Relaxed surfaces of Hf3Ru3GeSb2 (P-62m)

Miller indices refer to the conventional cell with roughly a = 6.8 Å, c = 4.0 Å. A slab's termination, or an adsorbate's site, needn't be the most stable one. Unless it was free, the lattice is the bulk crystal's, which may come from another functional.

A (11-21) slab (4 Ge, 12 Hf, 12 Ru and 8 Sb atoms), relaxed in r2SCAN with the first 18 atoms held:
36
Lattice="7.8855 0 0 -0.9193 7.8317 0 0 0 24.1335" pbc="T T F"
Sb 6.101 3.868 5.957
Sb 3.13 6.51 5.957
Hf 4.591 1.515 6.649
Hf 0.969 4.737 6.649
Hf 5.883 6.614 7.074
Ru 2.011 0.028 7.27
Ru -0.206 2 7.27
Ge 2.206 2.48 7.376
Ru 3.906 4.391 7.679
Sb 5.958 0.789 8.838
Sb 0.089 6.01 8.838
Hf 6.401 3.617 9.087
Hf 2.846 6.779 9.087
Ru 3.714 2.09 9.446
Ru 1.643 3.932 9.446
Hf 0.831 0.934 9.633
Ge 4.031 4.532 10.132
Ru 5.729 6.441 10.208
Sb 3.089 0.547 11.417
Sb 0.183 3.132 11.417
Hf 5.729 1.567 11.846
Hf 0.888 5.873 11.846
Ru 5.754 4.367 12.216
Ru 3.666 6.223 12.216
Ge 6.295 7.078 12.355
Hf 2.946 3.313 12.492
Ru 0.956 1.075 12.82
Hf 3.445 0.263 14.19
Hf -0.14 3.452 14.19
Ru 6.315 0.414 14.26
Ru -0.325 6.32 14.26
Hf 4.985 5.605 14.495
Sb 5.039 2.685 14.743
Sb 2.079 5.318 14.743
Ru 2.355 2.647 14.944
Ge 0.711 0.8 15.279

A (11-21) slab with O added as an adsorbate (4 Ge, 12 Hf, 1 O, 12 Ru and 8 Sb atoms), relaxed in r2SCAN with the first 18 atoms held:
37
Lattice="7.8855 0 0 -0.9193 7.8317 0 0 0 24.1335" pbc="T T F"
Ge 0.666 0.749 6.319
Ru 2.282 2.566 6.875
Hf 4.895 5.503 6.952
Ru 6.237 0.364 7.208
Sb 4.923 2.635 7.203
Sb 2.043 5.197 7.203
Ru -0.366 6.237 7.208
Hf 3.345 0.171 7.432
Hf -0.22 3.342 7.432
Ru 0.779 0.876 8.838
Ge 6.047 6.798 8.914
Hf 2.846 3.2 9.412
Ru 5.729 4.356 9.599
Ru 3.658 6.198 9.599
Hf 5.781 1.213 9.959
Hf 0.531 5.883 9.959
Sb 3.023 0.444 10.208
Sb 0.089 3.055 10.208
Ge 4.04 4.464 11.479
Ru 5.693 6.389 11.466
Hf 1.075 1.208 12.211
Ru 1.674 3.971 12.291
Ru 3.714 2.032 12.43
Sb 6.13 0.823 12.707
Hf 6.445 3.726 12.72
Sb 0.149 6.15 12.683
Hf 2.966 6.8 12.668
Ru 3.995 4.475 13.96
Ru -0.156 2.136 14.432
Ru 2.205 0.235 14.468
Ge 2.222 2.76 14.506
Hf 6.21 6.896 14.761
Hf 4.648 1.604 14.912
Hf 0.919 5.185 15.16
Sb 6.135 3.952 15.742
Sb 3.414 6.572 15.711
O 0.028 6.895 15.819

A (11-21) slab with O added as an adsorbate (4 Ge, 12 Hf, 1 O, 12 Ru and 8 Sb atoms), relaxed in r2SCAN with the first 18 atoms held:
37
Lattice="7.8855 0 0 -0.9193 7.8317 0 0 0 24.1335" pbc="T T F"
Sb 6.101 3.868 5.957
Sb 3.13 6.51 5.957
Hf 4.591 1.515 6.649
Hf 0.969 4.737 6.649
Hf 5.883 6.614 7.074
Ru 2.011 0.028 7.27
Ru -0.206 2 7.27
Ge 2.206 2.48 7.376
Ru 3.906 4.391 7.679
Sb 5.958 0.789 8.838
Sb 0.089 6.01 8.838
Hf 6.401 3.617 9.087
Hf 2.846 6.779 9.087
Ru 3.714 2.09 9.446
Ru 1.643 3.932 9.446
Hf 0.831 0.934 9.633
Ge 4.031 4.532 10.132
Ru 5.729 6.441 10.208
Sb 0.166 3.151 11.392
Sb 3.088 0.505 11.463
Hf 5.728 1.634 11.839
Hf 0.648 5.93 11.822
Ru 5.727 4.367 12.192
Ru 3.571 6.116 12.169
Hf 2.895 3.283 12.424
Ge 6.055 7.072 12.432
Ru 0.842 1.03 12.77
Hf -0.175 3.276 14.172
Hf 3.545 0.229 14.302
Ru 6.439 0.665 14.348
Ru -0.417 6.363 14.251
Sb 1.955 5.233 14.503
Hf 4.888 5.749 14.614
Sb 4.97 2.851 14.665
Ru 2.348 2.616 14.891
Ge 0.847 0.75 15.301
O 4.104 7.384 15.506

A (11-21) slab (4 Ge, 12 Hf, 12 Ru and 8 Sb atoms), relaxed in r2SCAN with the first 18 atoms held:
36
Lattice="7.8855 0 0 -0.9193 7.8317 0 0 0 24.1335" pbc="T T F"
Ge 0.666 0.749 6.319
Ru 2.282 2.566 6.875
Hf 4.895 5.503 6.952
Ru 6.237 0.364 7.208
Sb 4.923 2.635 7.203
Sb 2.043 5.197 7.203
Ru -0.366 6.237 7.208
Hf 3.345 0.171 7.432
Hf -0.22 3.342 7.432
Ru 0.779 0.876 8.838
Ge 6.047 6.798 8.914
Hf 2.846 3.2 9.412
Ru 5.729 4.356 9.599
Ru 3.658 6.198 9.599
Hf 5.781 1.213 9.959
Hf 0.531 5.883 9.959
Sb 3.023 0.444 10.208
Sb 0.089 3.055 10.208
Ge 3.983 4.472 11.492
Ru 5.658 6.359 11.484
Hf 1.042 1.172 12.2
Ru 3.718 2.07 12.409
Ru 1.627 3.935 12.409
Sb 6.09 0.823 12.672
Hf 6.417 3.71 12.717
Sb 0.11 6.145 12.672
Hf 2.937 6.8 12.711
Ru 3.973 4.465 14.007
Ru 2.047 0.056 14.438
Ru -0.18 2.038 14.44
Ge 2.275 2.552 14.552
Hf 5.997 6.738 14.584
Hf 4.777 1.556 14.966
Hf 0.991 4.92 14.964
Sb 6.165 3.982 15.747
Sb 3.237 6.588 15.744
